Relaxed structures: Pm-3m PrMg(110) on I4/mmm WSi2(001)

7 cells of PrMg(110) on 15 of WSi2(001), with [1-12] along [100]; the film is strained by +1.4% and +0.4% in the plane and −0.4% along its normal. The learned potential PET-MAD placed the film on the substrate, for up to three pairs of terminations. DFT then relaxed up to 6 Å on each side of the interface, with the rest of the substrate held and the rest of the film rigid, and the same atoms of each slab alone.

The interface (35 Mg, 35 Pr, 90 Si and 45 W atoms), relaxed in r2SCAN+rVV10:
205
Lattice="-9.6108 0 0 -3.2036 -16.018 0 0 0 38.4" pbc="T T F"
Si -11.207 -14.418 7.406
Si -8.003 -14.418 7.406
Si -4.8 -14.418 7.406
Si -11.207 -11.214 7.406
Si -8.003 -11.214 7.406
Si -4.8 -11.214 7.406
Si -11.207 -8.011 7.406
Si -8.003 -8.011 7.406
Si -4.8 -8.011 7.406
Si -8.003 -4.807 7.406
Si -4.8 -4.807 7.406
Si -1.596 -4.807 7.406
Si -8.003 -1.604 7.406
Si -4.8 -1.604 7.406
Si -1.596 -1.604 7.406
W -9.608 -12.815 8.683
W -6.405 -12.815 8.683
W -3.201 -12.815 8.683
W -9.608 -9.611 8.683
W -6.405 -9.611 8.683
W -3.201 -9.611 8.683
W -9.608 -6.408 8.683
W -6.405 -6.408 8.683
W -3.201 -6.408 8.683
W -9.608 -3.204 8.683
W -6.405 -3.204 8.683
W -3.201 -3.204 8.683
W -9.608 -0.001 8.683
W -6.405 -0.001 8.683
W -3.201 -0.001 8.683
Si -11.209 -14.418 9.933
Si -8.005 -14.418 9.933
Si -4.802 -14.418 9.933
Si -11.209 -11.214 9.933
Si -8.005 -11.214 9.933
Si -4.802 -11.214 9.933
Si -11.209 -8.011 9.933
Si -8.005 -8.011 9.933
Si -4.802 -8.011 9.933
Si -8.005 -4.807 9.933
Si -4.802 -4.807 9.933
Si -1.598 -4.807 9.933
Si -8.005 -1.603 9.933
Si -4.802 -1.603 9.933
Si -1.598 -1.603 9.933
Si -9.609 -12.815 11.238
Si -6.406 -12.815 11.238
Si -3.202 -12.815 11.238
Si -9.61 -9.612 11.238
Si -6.406 -9.612 11.238
Si -3.202 -9.612 11.238
Si -9.61 -6.408 11.238
Si -6.406 -6.408 11.238
Si -3.202 -6.408 11.238
Si -9.61 -3.204 11.238
Si -6.406 -3.204 11.238
Si -3.202 -3.204 11.238
Si -9.61 -0.001 11.238
Si -6.406 -0.001 11.238
Si -3.202 -0.001 11.238
W -11.213 -14.416 12.528
W -8.009 -14.416 12.528
W -4.805 -14.416 12.528
W -11.213 -11.213 12.528
W -8.009 -11.213 12.528
W -4.805 -11.213 12.528
W -8.009 -8.009 12.528
W -4.805 -8.009 12.528
W -1.602 -8.009 12.528
W -8.009 -4.805 12.528
W -4.805 -4.805 12.528
W -1.602 -4.805 12.528
W -8.009 -1.602 12.528
W -4.805 -1.602 12.528
W -1.602 -1.602 12.528
Si -9.615 -16.013 13.842
Si -6.404 -16.016 13.834
Si -6.407 -12.813 13.847
Si -6.411 -9.612 13.836
Si -3.199 -9.615 13.843
Si -6.407 -6.403 13.842
Si -3.203 -6.408 13.841
Si -6.408 -3.202 13.843
Si -3.205 -3.208 13.841
Si 0.001 0 13.849
Si -9.612 -12.812 13.86
Si -3.203 -12.816 13.858
Si -9.611 -9.612 13.853
Si -9.61 -6.404 13.863
Si -9.611 -3.207 13.861
Si -4.806 -8.017 15.141
Si -4.806 -4.805 15.145
Si -4.806 -1.591 15.141
Si -11.224 -14.407 15.175
Si -8.004 -14.402 15.15
Si -4.801 -14.411 15.159
Si -11.202 -11.221 15.178
Si -8.014 -11.22 15.165
Si -4.808 -11.223 15.15
Si -8.007 -7.997 15.155
Si -1.603 -7.998 15.162
Si -8.014 -4.801 15.175
Si -1.597 -4.807 15.174
Si -8.005 -1.614 15.16
Si -1.608 -1.618 15.151
W -9.582 -15.989 16.4
W -6.406 -16.016 16.375
W -6.402 -12.815 16.416
W -9.597 -9.582 16.427
W -6.408 -9.614 16.379
W -3.232 -9.635 16.403
W -6.372 -6.395 16.409
W -3.21 -6.417 16.404
W -6.397 -3.191 16.412
W -3.24 -3.212 16.408
W -0.02 -0.035 16.413
W -9.603 -12.81 16.491
W -3.213 -12.821 16.48
W -9.605 -6.4 16.486
W -9.618 -3.209 16.485
Si -11.306 -14.489 17.731
Si -7.901 -14.431 17.714
Si -11.151 -11.164 17.735
Si -4.898 -11.195 17.72
Si -1.742 -8.052 17.708
Si -7.865 -7.998 17.696
Si -7.914 -4.763 17.738
Si -1.707 -4.841 17.742
Si -1.748 -1.613 17.696
Si -7.868 -1.543 17.706
Si -4.782 -14.514 17.781
Si -8.02 -11.111 17.782
Si -4.781 -8.035 17.772
Si -4.792 -4.813 17.756
Si -4.836 -1.559 17.773
Mg -6.436 -9.542 19.554
Mg -3.015 -6.609 19.593
Mg -6.618 -2.955 19.606
Mg -3.184 -0.041 19.552
Pr -9.604 -15.499 19.822
Mg -3.074 -13.448 19.751
Pr -6.417 -12.796 19.788
Mg -9.716 -12.064 19.791
Pr -3.206 -10.059 19.822
Pr -6.446 -6.248 19.81
Mg -9.612 -4.755 19.838
Pr -3.189 -3.321 19.814
Pr -9.598 -8.534 19.929
Pr -9.624 -0.968 19.898
Mg -8.083 -13.924 22.597
Mg -4.764 -11.601 22.59
Pr -4.836 -8.172 22.649
Mg -4.829 -4.76 22.569
Pr -4.854 -15.031 22.669
Pr -11.227 -12.754 22.718
Pr -7.978 -10.486 22.677
Mg -8.071 -7.022 22.685
Pr -1.632 -5.927 22.682
Pr -8.007 -3.57 22.685
Mg -1.562 -2.469 22.673
Pr -4.789 -1.344 22.658
Mg -11.217 -9.355 22.768
Mg -8.022 -0.143 22.764
Pr -9.616 -15.06 25.416
Mg -3.208 -13.916 25.416
Pr -6.412 -12.772 25.416
Mg -9.616 -11.628 25.416
Pr -3.208 -10.484 25.416
Mg -6.412 -9.339 25.416
Pr -9.616 -8.195 25.416
Mg -3.208 -7.051 25.416
Pr -6.412 -5.907 25.416
Mg -9.616 -4.763 25.416
Pr -3.208 -3.619 25.416
Mg -6.412 -2.475 25.416
Pr -9.616 -1.33 25.416
Mg -3.208 -0.186 25.416
Pr -4.809 -15.065 28.21
Mg -8.011 -13.919 28.232
Pr -11.217 -12.776 28.21
Mg -4.808 -11.63 28.232
Pr -8.013 -10.488 28.21
Mg -11.215 -9.342 28.232
Pr -4.809 -8.2 28.21
Mg -8.011 -7.054 28.232
Pr -1.606 -5.912 28.21
Mg -4.808 -4.766 28.232
Pr -8.013 -3.623 28.21
Mg -1.604 -2.477 28.232
Pr -4.809 -1.335 28.21
Mg -8.011 -0.189 28.232
Pr -9.61 -15.077 30.935
Mg -3.2 -13.932 30.934
Pr -6.406 -12.788 30.935
Mg -9.607 -11.644 30.934
Pr -3.202 -10.5 30.935
Mg -6.404 -9.355 30.934
Pr -9.61 -8.212 30.935
Mg -3.2 -7.067 30.934
Pr -6.406 -5.923 30.935
Mg -9.607 -4.779 30.934
Pr -3.202 -3.635 30.935
Mg -6.404 -2.491 30.934
Pr -9.61 -1.347 30.935
Mg -3.2 -0.202 30.934

The strained slab of Pm-3m PrMg(110) alone (35 Mg and 35 Pr atoms), relaxed in r2SCAN+rVV10:
70
Lattice="-9.6108 0 0 -3.2036 -16.018 0 0 0 25.6" pbc="T T F"
Mg -3.225 -13.876 7.316
Mg -9.632 -11.588 7.316
Mg -6.428 -9.299 7.316
Mg -3.224 -7.011 7.316
Mg -9.631 -4.723 7.315
Mg -6.428 -2.435 7.316
Mg -3.224 -0.146 7.316
Pr -9.632 -15.019 7.429
Pr -6.429 -12.73 7.429
Pr -3.225 -10.443 7.429
Pr -9.632 -8.154 7.429
Pr -6.428 -5.866 7.429
Pr -3.224 -3.578 7.43
Pr -9.632 -1.29 7.429
Pr -4.842 -14.999 10.04
Pr -11.249 -12.711 10.04
Pr -8.044 -10.424 10.04
Pr -4.841 -8.136 10.04
Pr -1.637 -5.846 10.04
Pr -8.045 -3.559 10.039
Pr -4.841 -1.271 10.04
Mg -8.045 -13.856 10.074
Mg -4.841 -11.567 10.074
Mg -11.248 -9.279 10.074
Mg -8.044 -6.991 10.074
Mg -4.841 -4.703 10.074
Mg -1.637 -2.413 10.075
Mg -8.045 -0.126 10.074
Pr -9.66 -14.981 12.802
Mg -3.252 -13.837 12.802
Pr -6.456 -12.693 12.802
Mg -9.66 -11.549 12.802
Pr -3.252 -10.404 12.802
Mg -6.456 -9.26 12.802
Pr -9.66 -8.116 12.802
Mg -3.252 -6.972 12.802
Pr -6.456 -5.828 12.802
Mg -9.66 -4.684 12.802
Pr -3.252 -3.539 12.802
Mg -6.456 -2.395 12.802
Pr -9.66 -1.251 12.802
Mg -3.252 -0.107 12.802
Pr -4.853 -14.986 15.595
Mg -8.055 -13.839 15.618
Pr -11.261 -12.697 15.595
Mg -4.852 -11.551 15.618
Pr -8.057 -10.409 15.595
Mg -11.259 -9.263 15.618
Pr -4.853 -8.121 15.595
Mg -8.055 -6.975 15.618
Pr -1.65 -5.832 15.595
Mg -4.852 -4.686 15.618
Pr -8.057 -3.544 15.595
Mg -1.648 -2.398 15.618
Pr -4.853 -1.256 15.595
Mg -8.055 -0.11 15.618
Pr -9.653 -14.997 18.321
Mg -3.244 -13.853 18.32
Pr -6.45 -12.709 18.321
Mg -9.651 -11.565 18.32
Pr -3.246 -10.421 18.321
Mg -6.447 -9.276 18.32
Pr -9.653 -8.133 18.321
Mg -3.244 -6.988 18.32
Pr -6.45 -5.844 18.321
Mg -9.651 -4.7 18.32
Pr -3.246 -3.556 18.321
Mg -6.447 -2.411 18.32
Pr -9.653 -1.268 18.321
Mg -3.244 -0.123 18.32
